Relaxed crystal structures

NdNi2As2 (P4/nmm), relaxed in PBE:
{"group": "P4/nmm", "origin": 2, "cell": {"a": 4.215, "c": 9.488}, "sites": [["Nd", "2c", 0.25, 0.25, 0.2476], ["Ni", "2a", 0.75, 0.25, 0], ["Ni", "2c", 0.25, 0.25, 0.6191], ["As", "2b", 0.75, 0.25, 0.5], ["As", "2c", 0.25, 0.25, 0.8714]]}

Ni8As (I4/mmm), relaxed in PBE:
{"group": "I4/mmm", "cell": {"a": 7.494, "c": 3.579}, "sites": [["As", "2a", 0, 0, 0], ["Ni", "8h", 0.3325, 0.3325, 0], ["Ni", "8i", 0.3349, 0, 0]]}

Ni8As (I4/mmm), no spin, relaxed in PBE:
{"group": "I4/mmm", "cell": {"a": 7.485, "c": 3.575}, "sites": [["As", "2a", 0, 0, 0], ["Ni", "8h", 0.3325, 0.3325, 0], ["Ni", "8i", 0.3347, 0, 0]]}

Ni7As (Fm-3m), relaxed in PBE:
{"group": "Fm-3m", "cell": {"a": 7.106}, "sites": [["As", "4a", 0, 0, 0], ["Ni", "4b", 0.5, 0.5, 0.5], ["Ni", "24d", 0, 0.25, 0.25]]}

Ni9As (P4/m), relaxed in PBE:
{"group": "P4/m", "cell": {"a": 5.579, "c": 3.58}, "sites": [["As", "1a", 0, 0, 0], ["Ni", "1d", 0.5, 0.5, 0.5], ["Ni", "4j", 0.3971, 0.2013, 0], ["Ni", "4k", 0.3043, 0.8982, 0.5]]}

Ni6As (P63/m), relaxed in PBE:
{"group": "P6_3/m", "cell": {"a": 6.64, "c": 4.124}, "sites": [["As", "2c", "1/3", "2/3", 0.25], ["Ni", "6h", 0.7642, 0.8131, 0.25], ["Ni", "6h", 0.9062, 0.5273, 0.25]]}

Ni6As (R-3), relaxed in PBE:
{"group": "R-3", "cell": {"a": 6.637, "c": 6.183}, "sites": [["As", "3a", 0, 0, 0], ["Ni", "18f", 0.4292, 0.1436, -0.0015]]}

Ni9As (P-1), relaxed in PBE:
{"group": "P-1", "cell": {"a": 4.334, "b": 5.022, "c": 5.607, "alpha": 76.97, "beta": 75.15, "gamma": 73.32}, "sites": [["As", "1a", 0, 0, 0], ["Ni", "1c", 0, 0.5, 0], ["Ni", "2i", 0.3978, 0.1012, 0.2027], ["Ni", "2i", 0.7979, 0.2017, 0.402], ["Ni", "2i", 0.2007, 0.3013, 0.5986], ["Ni", "2i", 0.601, 0.4012, 0.7987]]}
